Relaxed point defects in TiO3Tl2 (Pnma)

Each is one defect in a periodic cell, named by the atoms that it adds and removes. Nearby atoms may have rearranged, and its site needn't be the most stable one. Unless it was free, the lattice is the bulk crystal's, which may come from another functional.

One O vacancy (O35Ti12Tl24, charge +2), loosely relaxed in r2SCAN:
71
Lattice="0 0 -9.7431 0 -11.3826 0 -12.5593 0 0" pbc="T T T"
O -11.778 -4.741 -9.41
Ti -11.327 -6.663 -9.329
Ti -11.329 -2.818 -9.325
O -11.848 -8.691 -9.154
O -11.849 -0.793 -9.15
O -2.478 -8.626 -8.894
O -2.479 -0.86 -8.892
O -2.386 -4.741 -8.792
Tl -5.008 -8.526 -8.394
Tl -4.972 -4.741 -8.39
Tl -5.009 -0.956 -8.395
O -10.66 -6.631 -7.629
O -10.664 -2.852 -7.624
Tl -8.203 -6.598 -7.418
Tl -8.205 -2.892 -7.419
Tl -8.208 -10.433 -7.227
Tl -1.969 -10.434 -7.155
Tl -1.938 -6.67 -7.166
Tl -1.938 -2.816 -7.164
O -4.342 -10.432 -6.892
O -4.308 -6.65 -6.884
O -4.309 -2.83 -6.885
Tl -11.306 -8.498 -6.243
Tl -11.306 -0.982 -6.242
Tl -11.269 -4.744 -6.082
O -8.805 -8.484 -5.778
O -8.779 -4.744 -5.752
O -8.804 -1.001 -5.783
O -5.6 -4.741 -5.255
Ti -5.066 -10.432 -5.226
O -5.573 -8.527 -5.201
Ti -5.058 -6.623 -5.214
Ti -5.058 -2.858 -5.216
O -5.574 -0.955 -5.202
O -7.047 -10.433 -4.771
Ti -7.482 -8.512 -4.547
O -6.976 -6.633 -4.515
Ti -7.496 -4.743 -4.501
O -6.978 -2.851 -4.518
Ti -7.483 -0.973 -4.549
O -3.836 -10.432 -3.926
O -3.803 -6.606 -3.943
O -3.804 -2.874 -3.944
Tl -1.311 -6.614 -3.565
Tl -1.311 -2.871 -3.565
Tl -1.347 -10.433 -3.519
O -8.15 -8.592 -2.861
O -8.154 -0.893 -2.865
O -8.2 -4.741 -2.814
Tl -10.538 -8.393 -2.738
Tl -10.541 -1.093 -2.738
Tl -10.599 -4.74 -2.468
Tl -4.411 -8.522 -2.314
Tl -4.316 -4.738 -2.27
Tl -4.413 -0.956 -2.315
O -2.011 -8.424 -2.014
O -1.867 -4.743 -1.973
O -2.014 -1.061 -2.014
Tl -7.623 -10.435 -1.285
Tl -7.497 -6.65 -1.317
Tl -7.497 -2.83 -1.318
O -10.241 -10.435 -1.213
O -0.634 -10.435 -0.807
O -10.066 -6.763 -0.82
O -10.065 -2.718 -0.814
Ti -1.233 -8.513 -0.393
Ti -1.236 -0.971 -0.394
O -0.627 -6.688 -0.295
Ti -1.137 -4.742 -0.317
O -0.626 -2.795 -0.297
Ti -11.531 -10.433 -0.023

One O vacancy (O35Ti12Tl24, charge +1, atomic moments summing to 0.4 μB), loosely relaxed in r2SCAN:
71
Lattice="0 0 -9.7431 0 -11.3826 0 -12.5593 0 0" pbc="T T T"
Ti -11.456 -10.434 -9.592
Ti -11.335 -6.653 -9.358
O -11.81 -4.742 -9.415
Ti -11.335 -2.83 -9.361
O -11.871 -8.613 -9.208
O -11.872 -0.872 -9.21
O -2.473 -8.607 -8.867
O -2.474 -0.878 -8.869
O -2.416 -4.743 -8.793
Tl -5.018 -8.544 -8.366
Tl -4.978 -4.742 -8.375
Tl -5.019 -0.939 -8.367
O -10.626 -6.625 -7.679
O -10.624 -2.856 -7.682
Tl -8.417 -10.431 -7.421
Tl -8.196 -6.608 -7.417
Tl -8.196 -2.879 -7.419
Tl -1.941 -10.434 -7.157
Tl -1.926 -6.669 -7.172
Tl -1.925 -2.816 -7.171
O -4.311 -10.433 -6.863
O -4.31 -6.651 -6.873
O -4.31 -2.83 -6.874
Tl -11.279 -8.596 -6.335
Tl -11.278 -0.885 -6.34
Tl -11.272 -4.738 -6.137
O -8.763 -8.515 -5.808
O -8.771 -4.743 -5.756
O -8.761 -0.969 -5.813
O -5.594 -4.741 -5.25
Ti -5.062 -10.432 -5.202
O -5.564 -8.528 -5.196
Ti -5.059 -6.627 -5.205
Ti -5.058 -2.854 -5.206
O -5.564 -0.954 -5.197
O -6.999 -10.433 -4.62
Ti -7.48 -0.953 -4.551
Ti -7.479 -8.532 -4.549
O -6.974 -6.636 -4.513
Ti -7.49 -4.742 -4.505
O -6.974 -2.847 -4.514
O -3.827 -10.431 -3.908
O -3.806 -6.609 -3.93
O -3.806 -2.871 -3.93
Tl -1.315 -10.433 -3.491
Tl -1.303 -6.624 -3.545
Tl -1.302 -2.86 -3.549
O -8.191 -8.567 -2.869
O -8.193 -0.917 -2.873
O -8.201 -4.743 -2.821
Tl -10.581 -8.459 -2.7
Tl -10.582 -1.023 -2.702
Tl -10.607 -4.742 -2.512
Tl -4.384 -8.525 -2.297
Tl -4.328 -4.739 -2.269
Tl -4.385 -0.953 -2.298
O -1.984 -8.466 -2.012
O -1.903 -4.742 -1.983
O -1.985 -1.02 -2.014
Tl -7.599 -10.435 -1.332
Tl -7.536 -6.658 -1.326
Tl -7.538 -2.825 -1.329
O -10.18 -10.434 -1.051
O -10.086 -6.726 -0.877
O -10.086 -2.758 -0.879
O -0.622 -10.434 -0.641
Ti -1.219 -8.524 -0.37
Ti -1.22 -0.961 -0.371
O -0.654 -6.67 -0.322
Ti -1.168 -4.743 -0.326
O -0.654 -2.815 -0.326

One Ti vacancy (O36Ti11Tl24, charge -4), loosely relaxed in r2SCAN:
71
Lattice="0 0 -9.7431 0 -11.3826 0 -12.5593 0 0" pbc="T T T"
O -11.85 -1.037 -9.482
O -11.921 -8.403 -9.408
Ti -11.355 -6.612 -9.396
Ti -11.352 -2.882 -9.393
O -11.991 -4.738 -9.111
O -2.367 -8.227 -8.85
O -2.321 -1.213 -8.82
O -2.435 -4.737 -8.745
Tl -9.808 -11.048 -8.491
Tl -4.821 -0.916 -8.451
Tl -4.839 -8.553 -8.447
Tl -4.94 -4.731 -8.403
O -10.541 -6.625 -7.745
O -10.597 -2.795 -7.716
Tl -8.207 -6.711 -7.476
Tl -1.346 -10.407 -7.351
Tl -8.244 -2.655 -7.425
Tl -1.864 -6.61 -7.11
Tl -1.864 -2.871 -7.105
O -11.419 -10.497 -6.888
O -4.444 -10.437 -6.925
O -4.284 -6.644 -6.925
O -4.287 -2.817 -6.921
Tl -11.255 -4.744 -6.287
Tl -11.237 -8.398 -5.896
O -8.741 -8.44 -5.795
O -8.692 -4.725 -5.845
Tl -11.333 -1.151 -5.737
O -8.817 -1.102 -5.578
O -5.578 -4.734 -5.377
O -5.58 -8.524 -5.277
Ti -5.058 -6.636 -5.266
Ti -5.051 -2.835 -5.253
O -5.588 -0.956 -5.263
Ti -5.092 -10.43 -5.249
Ti -7.49 -8.531 -4.556
Ti -7.461 -4.737 -4.574
O -6.965 -10.431 -4.469
O -6.918 -6.613 -4.515
Ti -7.471 -0.96 -4.456
O -6.888 -2.868 -4.443
O -3.8 -10.426 -3.984
O -3.816 -6.606 -3.993
O -3.799 -2.857 -3.991
Tl -1.258 -10.418 -3.592
Tl -1.151 -6.569 -3.403
Tl -1.164 -2.905 -3.396
O -8.22 -8.425 -2.899
O -8.246 -4.751 -2.913
O -8.092 -1.022 -2.747
Tl -10.618 -4.739 -2.599
Tl -4.438 -4.733 -2.372
Tl -10.682 -8.655 -2.304
Tl -4.258 -8.503 -2.337
Tl -4.253 -0.949 -2.333
Tl -10.585 -0.775 -2.303
O -1.861 -8.526 -2.115
O -1.85 -0.941 -2.097
O -2.158 -4.722 -1.957
Tl -7.451 -10.354 -1.384
Tl -7.588 -6.624 -1.383
Tl -7.557 -2.916 -1.308
O -9.72 -10.358 -1.128
O -10.062 -6.515 -0.906
O -10.034 -2.999 -0.868
O -0.605 -6.519 -0.652
O -0.596 -2.936 -0.613
Ti -1.124 -8.531 -0.376
Ti -1.237 -4.733 -0.351
Ti -1.104 -0.912 -0.373
O -1.071 -10.419 -0.281

One Ti vacancy (O36Ti11Tl24, charge -3, atomic moments summing to 0.8 μB), loosely relaxed in r2SCAN:
71
Lattice="0 0 -9.7431 0 -11.3826 0 -12.5593 0 0" pbc="T T T"
O -11.839 -8.468 -9.463
O -11.827 -1.015 -9.495
Ti -11.318 -6.628 -9.402
Ti -11.319 -2.861 -9.407
O -11.927 -4.745 -9.155
O -2.37 -8.306 -8.812
O -2.359 -1.174 -8.802
Tl -10.495 -10.433 -8.743
O -2.401 -4.747 -8.727
Tl -4.877 -8.534 -8.456
Tl -4.869 -0.951 -8.457
Tl -4.928 -4.743 -8.386
O -10.539 -6.693 -7.744
O -10.549 -2.782 -7.746
Tl -8.186 -6.779 -7.461
Tl -8.196 -2.686 -7.447
Tl -1.643 -10.43 -7.263
Tl -1.854 -6.641 -7.11
Tl -1.855 -2.85 -7.109
O -4.448 -10.435 -6.956
O -4.268 -6.655 -6.915
O -4.269 -2.827 -6.915
O -11.562 -10.442 -6.817
Tl -11.252 -4.742 -6.319
O -8.664 -4.738 -5.881
Tl -11.261 -8.308 -5.801
Tl -11.274 -1.183 -5.789
O -8.749 -8.432 -5.71
O -8.764 -1.056 -5.675
O -5.566 -4.741 -5.372
Ti -5.077 -10.433 -5.263
O -5.576 -8.526 -5.283
Ti -5.042 -6.64 -5.255
Ti -5.041 -2.842 -5.253
O -5.575 -0.958 -5.278
Ti -7.449 -4.742 -4.584
Ti -7.463 -8.527 -4.513
O -6.891 -6.614 -4.477
O -6.889 -2.872 -4.47
Ti -7.459 -0.959 -4.497
O -6.935 -10.433 -4.442
O -3.765 -10.43 -4.026
O -3.795 -6.615 -3.982
O -3.792 -2.867 -3.982
Tl -1.227 -10.433 -3.54
Tl -1.168 -6.583 -3.391
Tl -1.171 -2.91 -3.391
O -8.251 -4.745 -2.933
O -8.153 -8.472 -2.823
O -8.13 -1.011 -2.799
Tl -10.615 -4.748 -2.605
Tl -10.608 -8.635 -2.375
Tl -10.596 -0.847 -2.373
Tl -4.263 -8.532 -2.345
Tl -4.411 -4.741 -2.349
Tl -4.263 -0.945 -2.349
O -1.867 -8.534 -2.066
O -1.865 -0.956 -2.066
O -2.107 -4.746 -1.927
Tl -7.535 -6.6 -1.381
Tl -7.537 -2.897 -1.364
Tl -7.381 -10.425 -1.345
O -9.706 -10.425 -1.127
O -10.028 -6.536 -0.908
O -10.029 -2.963 -0.911
O -0.588 -6.562 -0.56
O -0.594 -2.927 -0.55
Ti -1.119 -0.924 -0.351
Ti -1.121 -8.561 -0.349
Ti -1.199 -4.745 -0.318
O -1.002 -10.434 -0.244

One Tl vacancy (O36Ti12Tl23, charge -1), loosely relaxed in r2SCAN:
71
Lattice="0 0 -9.7431 0 -11.3826 0 -12.5593 0 0" pbc="T T T"
Ti -11.344 -10.443 -9.356
Ti -11.341 -6.636 -9.358
Ti -11.374 -2.848 -9.372
O -11.864 -8.539 -9.338
O -11.932 -4.73 -9.273
O -11.931 -0.966 -9.275
O -2.451 -8.536 -8.868
O -2.477 -4.767 -8.819
O -2.478 -0.935 -8.819
Tl -4.992 -8.538 -8.406
Tl -5.006 -4.751 -8.39
Tl -5.006 -0.943 -8.389
O -10.643 -10.432 -7.657
O -10.64 -6.644 -7.658
O -10.583 -2.845 -7.721
Tl -8.239 -10.443 -7.48
Tl -8.238 -6.637 -7.48
Tl -8.201 -2.851 -7.466
Tl -1.904 -10.414 -7.194
Tl -1.906 -6.666 -7.188
Tl -1.921 -2.849 -7.19
O -4.315 -10.428 -6.889
O -4.315 -6.647 -6.889
O -4.315 -2.847 -6.893
Tl -11.275 -4.734 -6.208
Tl -11.276 -0.96 -6.205
Tl -11.194 -8.538 -6.087
O -8.742 -8.539 -5.896
O -8.753 -4.715 -5.827
O -8.753 -0.983 -5.828
Ti -5.066 -10.435 -5.221
O -5.56 -8.538 -5.205
Ti -5.065 -6.64 -5.219
O -5.57 -4.737 -5.246
Ti -5.056 -2.846 -5.22
O -5.569 -0.957 -5.246
O -6.983 -10.447 -4.605
Ti -7.511 -8.539 -4.569
O -6.982 -6.63 -4.603
Ti -7.494 -4.743 -4.558
Ti -7.495 -0.954 -4.559
O -6.958 -2.848 -4.524
O -3.81 -10.449 -3.94
O -3.809 -6.626 -3.938
O -3.794 -2.846 -3.949
Tl -1.253 -10.45 -3.514
Tl -1.252 -6.63 -3.515
Tl -1.261 -2.847 -3.494
O -8.184 -8.54 -2.931
O -8.237 -4.756 -2.896
O -8.237 -0.937 -2.895
Tl -10.637 -4.85 -2.535
Tl -10.643 -0.844 -2.534
Tl -4.322 -8.538 -2.305
Tl -4.37 -4.741 -2.311
Tl -4.369 -0.95 -2.311
O -1.889 -8.541 -2.058
O -1.967 -4.742 -2.016
O -1.966 -0.953 -2.015
Tl -7.658 -10.337 -1.397
Tl -7.66 -6.739 -1.404
Tl -7.609 -2.848 -1.379
O -10.143 -2.848 -0.925
O -10.036 -10.598 -0.775
O -10.036 -6.48 -0.779
O -0.669 -10.441 -0.411
Ti -1.162 -8.539 -0.377
O -0.667 -6.634 -0.418
O -0.703 -2.848 -0.394
Ti -1.213 -4.75 -0.344
Ti -1.212 -0.944 -0.343

One interstitial O atom (O37Ti12Tl24, charge -2), loosely relaxed in r2SCAN:
73
Lattice="0 0 -9.7431 0 -11.3826 0 -12.5593 0 0" pbc="T T T"
Ti -11.277 -2.84 -9.528
Ti -11.425 -10.5 -9.404
O -11.836 -4.772 -9.373
Ti -11.378 -6.689 -9.349
O -11.96 -8.577 -9.219
O -2.702 -1.014 -8.98
O -2.491 -8.626 -8.855
O -2.473 -4.778 -8.704
Tl -4.981 -8.615 -8.383
Tl -5.043 -0.919 -8.399
O -0.303 -11.366 -8.303
Tl -4.989 -4.726 -8.329
O -10.337 -10.483 -7.923
O -10.614 -2.685 -7.842
O -10.624 -6.63 -7.674
Tl -8.044 -10.479 -7.392
Tl -8.225 -6.643 -7.413
Tl -8.216 -2.767 -7.427
Tl -1.923 -6.69 -7.174
Tl -1.951 -2.663 -7.196
Tl -1.88 -10.206 -6.908
O -4.33 -6.692 -6.877
O -4.42 -10.475 -6.833
O -4.383 -2.801 -6.847
Tl -11.24 -8.667 -6.356
Tl -11.424 -0.813 -6.356
Tl -11.305 -4.634 -6.304
O -8.717 -8.567 -5.801
O -8.772 -4.694 -5.8
O -8.658 -0.972 -5.74
O -5.617 -4.745 -5.295
O -5.567 -8.538 -5.15
Ti -5.077 -6.638 -5.213
Ti -5.064 -2.855 -5.159
Ti -5.07 -10.451 -5.133
O -5.566 -0.969 -5.098
O -6.99 -6.64 -4.559
Ti -7.488 -8.544 -4.503
Ti -7.502 -4.747 -4.538
O -6.965 -10.433 -4.42
O -6.947 -2.877 -4.39
Ti -7.458 -0.962 -4.428
O -3.799 -10.429 -3.878
O -3.829 -6.57 -3.937
O -3.778 -2.921 -3.92
Tl -1.295 -6.575 -3.519
Tl -1.228 -2.825 -3.49
Tl -1.136 -10.446 -3.33
O -8.263 -8.486 -2.858
O -8.23 -4.837 -2.872
O -8.205 -0.952 -2.758
Tl -10.695 -0.911 -2.678
Tl -10.7 -8.51 -2.621
Tl -10.636 -4.854 -2.611
Tl -4.382 -8.528 -2.302
Tl -4.301 -4.73 -2.241
Tl -4.191 -0.95 -2.154
O -2.027 -8.326 -2.034
O -1.815 -1.047 -1.968
O -1.891 -4.666 -1.904
Tl -7.555 -2.907 -1.351
Tl -7.601 -6.669 -1.305
Tl -7.764 -10.399 -1.244
O -10.213 -10.286 -1.093
O -9.99 -3.148 -1.018
O -10.117 -6.736 -0.872
O -0.661 -10.333 -0.809
Ti -1.232 -8.557 -0.379
O -11.577 -1.038 -0.367
O -0.704 -6.644 -0.287
Ti -1.192 -4.722 -0.22
Ti -1.163 -0.864 -0.177
O -0.722 -2.82 -0.038

One interstitial O atom (O37Ti12Tl24, charge -1, atomic moments summing to 0.8 μB), loosely relaxed in r2SCAN:
73
Lattice="0 0 -9.7431 0 -11.3826 0 -12.5593 0 0" pbc="T T T"
Ti -11.307 -2.844 -9.506
Ti -11.364 -10.456 -9.417
Ti -11.379 -6.68 -9.36
O -11.845 -4.761 -9.395
O -11.949 -8.577 -9.225
O -2.678 -0.856 -8.958
O -2.464 -8.699 -8.804
O -2.462 -4.785 -8.677
Tl -4.984 -8.591 -8.355
Tl -5.052 -0.936 -8.377
Tl -4.979 -4.731 -8.321
O -0.261 -0.053 -8.221
O -10.317 -10.466 -7.919
O -10.6 -2.716 -7.844
O -10.617 -6.623 -7.695
Tl -8.034 -10.448 -7.409
Tl -8.22 -6.646 -7.407
Tl -8.202 -2.789 -7.443
Tl -1.987 -10.473 -7.199
Tl -1.922 -2.722 -7.185
Tl -1.915 -6.72 -7.142
O -4.321 -6.688 -6.872
O -4.351 -2.797 -6.852
O -4.299 -10.452 -6.797
Tl -11.252 -8.667 -6.372
Tl -11.28 -4.654 -6.297
Tl -11.313 -0.849 -6.304
O -8.722 -8.577 -5.797
O -8.766 -4.684 -5.799
O -8.633 -0.953 -5.782
O -5.608 -4.736 -5.294
O -5.564 -8.539 -5.17
Ti -5.075 -6.63 -5.211
Ti -5.054 -2.849 -5.169
Ti -5.055 -10.437 -5.106
O -5.554 -0.951 -5.132
O -6.988 -6.634 -4.564
Ti -7.487 -8.538 -4.508
Ti -7.497 -4.737 -4.537
Ti -7.452 -0.954 -4.453
O -6.942 -10.428 -4.404
O -6.935 -2.861 -4.399
O -3.834 -6.575 -3.928
O -3.778 -2.904 -3.922
O -3.837 -10.422 -3.814
Tl -1.316 -6.583 -3.493
Tl -1.258 -2.851 -3.493
Tl -1.231 -10.412 -3.367
O -8.261 -8.481 -2.865
O -8.238 -4.819 -2.876
O -8.239 -0.945 -2.802
Tl -10.676 -8.515 -2.645
Tl -10.643 -4.844 -2.628
Tl -10.695 -0.913 -2.619
Tl -4.406 -8.489 -2.265
Tl -4.328 -4.725 -2.248
Tl -4.236 -0.971 -2.158
O -2.043 -8.351 -1.998
O -1.842 -1.045 -1.97
O -1.919 -4.68 -1.892
Tl -7.603 -2.884 -1.367
Tl -7.711 -10.407 -1.299
Tl -7.626 -6.66 -1.308
O -10.165 -10.265 -1.059
O -10.065 -3.076 -1.049
O -10.141 -6.731 -0.901
O -0.646 -10.343 -0.771
Ti -1.227 -8.568 -0.363
O -0.723 -6.655 -0.261
O -11.623 -0.986 -0.265
Ti -1.209 -4.732 -0.218
Ti -1.167 -0.864 -0.236
O -0.751 -2.808 -0.052

One interstitial Ti atom (O36Ti13Tl24, charge +4), loosely relaxed in r2SCAN:
73
Lattice="0 0 -9.7431 0 -11.3826 0 -12.5593 0 0" pbc="T T T"
Ti -11.326 -10.425 -9.472
Ti -11.328 -6.645 -9.469
Ti -11.281 -2.845 -9.424
O -11.777 -0.896 -9.35
O -11.78 -4.792 -9.344
O -11.844 -8.536 -8.933
O -2.333 -4.773 -8.85
O -2.329 -0.916 -8.846
O -2.441 -8.538 -8.729
Tl -4.94 -8.535 -8.398
Tl -4.861 -4.677 -8.374
Tl -4.861 -1.015 -8.374
O -10.317 -10.252 -7.829
O -10.324 -6.819 -7.822
O -10.579 -2.841 -7.75
Tl -7.822 -10.756 -7.564
Tl -7.827 -6.321 -7.562
Tl -8.152 -2.847 -7.633
Ti -10.489 -8.536 -7.17
Tl -1.91 -10.494 -7.133
Tl -1.905 -6.582 -7.133
Tl -1.824 -2.849 -7.125
O -4.296 -10.411 -6.801
O -4.293 -6.66 -6.802
O -4.243 -2.843 -6.756
Tl -11.169 -4.714 -6.232
Tl -11.166 -0.969 -6.237
O -9.069 -8.537 -6.046
O -8.721 -4.599 -5.966
O -8.72 -1.093 -5.966
Ti -5.055 -10.436 -5.171
Ti -5.053 -6.635 -5.172
Tl -12.51 -8.561 -5.094
O -5.549 -4.752 -5.077
Ti -5.023 -2.844 -5.108
O -5.55 -0.938 -5.076
O -7.114 -10.413 -4.996
O -5.577 -8.536 -5
O -7.114 -6.66 -4.997
Ti -7.55 -8.537 -4.777
Ti -7.505 -4.723 -4.642
Ti -7.506 -0.97 -4.641
O -6.981 -2.846 -4.519
O -3.818 -10.439 -3.839
O -3.818 -6.634 -3.84
O -3.795 -2.844 -3.81
Tl -1.296 -2.845 -3.573
Tl -1.5 -10.4 -3.375
Tl -1.491 -6.677 -3.382
O -8.156 -8.535 -3.11
O -8.243 -4.881 -2.994
O -8.245 -0.812 -2.994
Tl -10.534 -8.529 -2.718
Tl -10.641 -4.712 -2.667
Tl -10.642 -0.978 -2.665
Tl -4.533 -8.533 -2.239
Tl -4.382 -4.728 -2.209
Tl -4.388 -0.962 -2.207
O -1.87 -4.859 -2.05
O -1.876 -0.829 -2.047
O -2.092 -8.541 -1.877
Tl -7.503 -2.845 -1.523
Tl -7.548 -10.433 -1.426
Tl -7.544 -6.637 -1.425
O -10.17 -10.273 -1.043
O -10.169 -6.797 -1.037
O -10.042 -2.848 -0.95
O -0.57 -10.359 -0.446
O -0.57 -6.713 -0.445
Ti -1.105 -4.753 -0.378
O -0.597 -2.844 -0.444
Ti -1.104 -0.937 -0.377
Ti -1.236 -8.536 -0.276

One interstitial Ti atom (O36Ti13Tl24, charge +3, atomic moments summing to 0.7 μB), loosely relaxed in r2SCAN:
73
Lattice="0 0 -9.7431 0 -11.3826 0 -12.5593 0 0" pbc="T T T"
Ti -11.303 -10.452 -9.499
Ti -11.303 -6.62 -9.499
Ti -11.276 -2.845 -9.415
O -11.774 -0.911 -9.352
O -11.777 -4.779 -9.343
O -11.741 -8.535 -9.004
O -2.422 -8.535 -8.718
O -2.343 -4.784 -8.721
O -2.336 -0.911 -8.711
Tl -4.926 -8.535 -8.401
Tl -4.865 -4.65 -8.382
Tl -4.864 -1.041 -8.381
O -10.32 -10.35 -7.861
O -10.316 -6.722 -7.863
O -10.551 -2.841 -7.749
Tl -7.817 -10.756 -7.584
Tl -7.816 -6.317 -7.584
Tl -8.139 -2.846 -7.629
Ti -10.338 -8.536 -7.354
Tl -1.928 -10.472 -7.089
Tl -1.924 -6.6 -7.089
Tl -1.815 -2.851 -7.024
O -4.297 -10.432 -6.835
O -4.294 -6.637 -6.834
O -4.232 -2.845 -6.763
Tl -11.17 -4.74 -6.266
Tl -11.167 -0.945 -6.263
O -8.901 -8.536 -6.17
O -8.707 -4.603 -5.954
O -8.707 -1.087 -5.954
Tl -0.002 -8.547 -5.376
Ti -5.061 -10.442 -5.191
Ti -5.059 -6.629 -5.192
O -5.573 -8.536 -5.083
O -5.552 -4.74 -5.12
Ti -5.028 -2.844 -5.12
O -5.553 -0.949 -5.122
O -7.098 -10.427 -4.928
O -7.098 -6.646 -4.93
Ti -7.541 -8.536 -4.8
Ti -7.501 -4.719 -4.626
Ti -7.501 -0.973 -4.625
O -6.974 -2.845 -4.488
O -3.849 -10.443 -3.862
O -3.847 -6.629 -3.864
O -3.807 -2.843 -3.818
Tl -1.321 -2.843 -3.453
Tl -1.438 -10.474 -3.335
Tl -1.435 -6.606 -3.34
O -8.214 -8.535 -3.151
O -8.251 -4.864 -2.98
O -8.252 -0.828 -2.979
Tl -10.605 -8.533 -2.765
Tl -10.647 -4.69 -2.684
Tl -10.649 -1 -2.681
Tl -4.482 -8.534 -2.268
Tl -4.418 -4.738 -2.223
Tl -4.425 -0.95 -2.223
O -2.064 -8.539 -1.854
O -1.969 -4.761 -1.903
O -1.977 -0.932 -1.895
Tl -7.582 -10.398 -1.463
Tl -7.581 -6.672 -1.461
Tl -7.53 -2.846 -1.495
O -10.171 -10.331 -1.097
O -10.171 -6.739 -1.096
O -10.059 -2.848 -0.962
O -0.582 -10.38 -0.402
O -0.58 -6.694 -0.408
Ti -1.214 -8.537 -0.268
Ti -1.142 -4.74 -0.287
O -0.618 -2.846 -0.33
Ti -1.142 -0.952 -0.284

One interstitial Tl atom (O36Ti12Tl25, charge +3), loosely relaxed in r2SCAN:
73
Lattice="0 0 -9.7431 0 -11.3826 0 -12.5593 0 0" pbc="T T T"
Ti -11.353 -10.435 -9.47
Tl -6.154 -10.444 -9.52
O -11.84 -8.544 -9.466
O -11.841 -0.944 -9.462
Ti -11.335 -6.629 -9.421
O -11.864 -4.744 -9.377
Ti -11.335 -2.859 -9.419
O -2.467 -4.744 -8.753
O -2.429 -8.503 -8.647
O -2.427 -0.987 -8.64
Tl -4.95 -4.743 -8.432
Tl -4.676 -8.511 -8.095
Tl -4.668 -0.976 -8.09
O -10.601 -10.432 -7.807
O -10.562 -6.667 -7.77
O -10.562 -2.82 -7.768
Tl -8.172 -6.624 -7.531
Tl -8.173 -2.868 -7.526
Tl -8.333 -10.436 -7.427
Tl -1.672 -10.433 -7.064
Tl -1.79 -6.551 -7.098
Tl -1.787 -2.939 -7.095
O -4.279 -6.711 -6.898
O -4.273 -2.774 -6.892
O -4.093 -10.435 -6.726
Tl -11.277 -8.494 -6.243
Tl -11.237 -4.744 -6.242
Tl -11.276 -0.99 -6.245
O -8.688 -8.632 -5.878
O -8.688 -0.855 -5.877
O -8.72 -4.749 -5.847
O -5.611 -8.564 -5.337
O -5.587 -4.743 -5.316
O -5.608 -0.922 -5.332
Ti -5.1 -6.637 -5.209
Ti -5.1 -2.848 -5.205
Ti -5.031 -10.433 -5.125
Ti -7.472 -8.546 -4.586
Ti -7.502 -4.744 -4.558
Ti -7.473 -0.942 -4.585
O -6.97 -6.665 -4.487
O -6.972 -2.821 -4.495
O -6.922 -10.434 -4.366
O -3.885 -6.659 -3.931
O -3.888 -2.825 -3.924
O -3.879 -10.43 -3.785
Tl -1.317 -6.633 -3.464
Tl -1.319 -2.856 -3.459
Tl -1.34 -10.438 -3.425
O -8.352 -8.58 -2.93
O -8.269 -4.74 -2.915
O -8.35 -0.908 -2.929
Tl -10.83 -8.402 -2.625
Tl -10.691 -4.743 -2.612
Tl -10.83 -1.088 -2.625
Tl -4.389 -8.472 -2.212
Tl -4.393 -4.744 -2.244
Tl -4.39 -1.01 -2.211
O -1.995 -4.745 -1.959
O -2.01 -8.541 -1.901
O -2.011 -0.95 -1.896
Tl -7.996 -10.434 -1.804
Tl -7.621 -6.61 -1.384
Tl -7.624 -2.873 -1.381
O -10.153 -10.437 -1.104
O -10.105 -6.613 -0.978
O -10.105 -2.872 -0.976
O -0.734 -10.436 -0.255
Ti -1.226 -8.524 -0.27
O -0.71 -6.642 -0.301
Ti -1.226 -4.744 -0.304
O -0.71 -2.846 -0.3
Ti -1.226 -0.965 -0.266

One interstitial Tl atom (O36Ti12Tl25, charge +1), relaxed in r2SCAN:
73
Lattice="0 0 -9.7431 0 -11.3826 0 -12.5593 0 0" pbc="T T T"
Ti -11.397 -10.361 -9.386
O -11.924 -8.494 -9.417
Ti -11.397 -6.625 -9.379
Ti -11.414 -2.808 -9.335
O -11.957 -4.717 -9.218
O -11.952 -0.891 -9.224
O -2.534 -8.495 -8.953
O -2.526 -4.711 -8.87
O -2.526 -0.895 -8.875
Tl -5.084 -8.498 -8.479
Tl -5.054 -4.717 -8.458
Tl -5.059 -0.89 -8.446
Tl -8.237 -2.822 -7.76
O -10.662 -10.305 -7.71
O -10.67 -6.687 -7.7
O -10.673 -2.803 -7.653
Tl -8.255 -10.395 -7.502
Tl -8.257 -6.605 -7.48
Tl -2.011 -10.327 -7.265
Tl -2.016 -6.665 -7.257
Tl -2.035 -2.803 -7.218
O -4.36 -10.358 -6.955
O -4.374 -6.629 -6.962
O -4.388 -2.809 -6.971
Tl -11.725 -4.872 -6.492
Tl -11.734 -0.73 -6.508
Tl -11.267 -8.502 -6.112
O -8.629 -4.593 -5.887
O -8.601 -1.018 -5.919
O -8.748 -8.513 -5.801
Ti -5.066 -10.385 -5.265
O -5.608 -8.501 -5.277
Ti -5.073 -6.612 -5.272
O -5.564 -4.705 -5.293
Ti -5.051 -2.806 -5.261
O -5.562 -0.905 -5.307
Tl -10.031 -2.787 -4.833
Ti -7.432 -4.717 -4.562
Ti -7.431 -0.898 -4.571
O -6.95 -10.403 -4.482
Ti -7.491 -8.502 -4.537
O -6.963 -6.598 -4.515
O -6.89 -2.804 -4.409
O -3.802 -10.387 -4.01
O -3.806 -6.608 -4.018
O -3.754 -2.8 -4.042
Tl -1.299 -10.417 -3.6
Tl -1.301 -6.577 -3.599
Tl -1.268 -2.808 -3.541
O -8.331 -4.695 -2.964
O -8.37 -0.933 -2.995
O -8.235 -8.488 -2.866
Tl -10.631 -8.486 -2.546
Tl -4.353 -8.493 -2.36
Tl -10.738 -4.797 -2.425
Tl -4.36 -4.697 -2.376
Tl -4.354 -0.915 -2.365
Tl -10.762 -0.818 -2.415
O -1.943 -8.495 -2.12
O -1.99 -4.69 -2.045
O -1.985 -0.922 -2.047
Tl -7.556 -2.795 -1.523
Tl -7.558 -10.432 -1.433
Tl -7.55 -6.565 -1.403
O -10.091 -10.394 -0.856
O -10.083 -6.584 -0.84
O -10.156 -2.809 -0.845
O -0.696 -10.403 -0.453
Ti -1.238 -8.496 -0.445
O -0.697 -6.588 -0.448
Ti -1.256 -4.704 -0.375
O -0.688 -2.806 -0.414
Ti -1.253 -0.907 -0.377
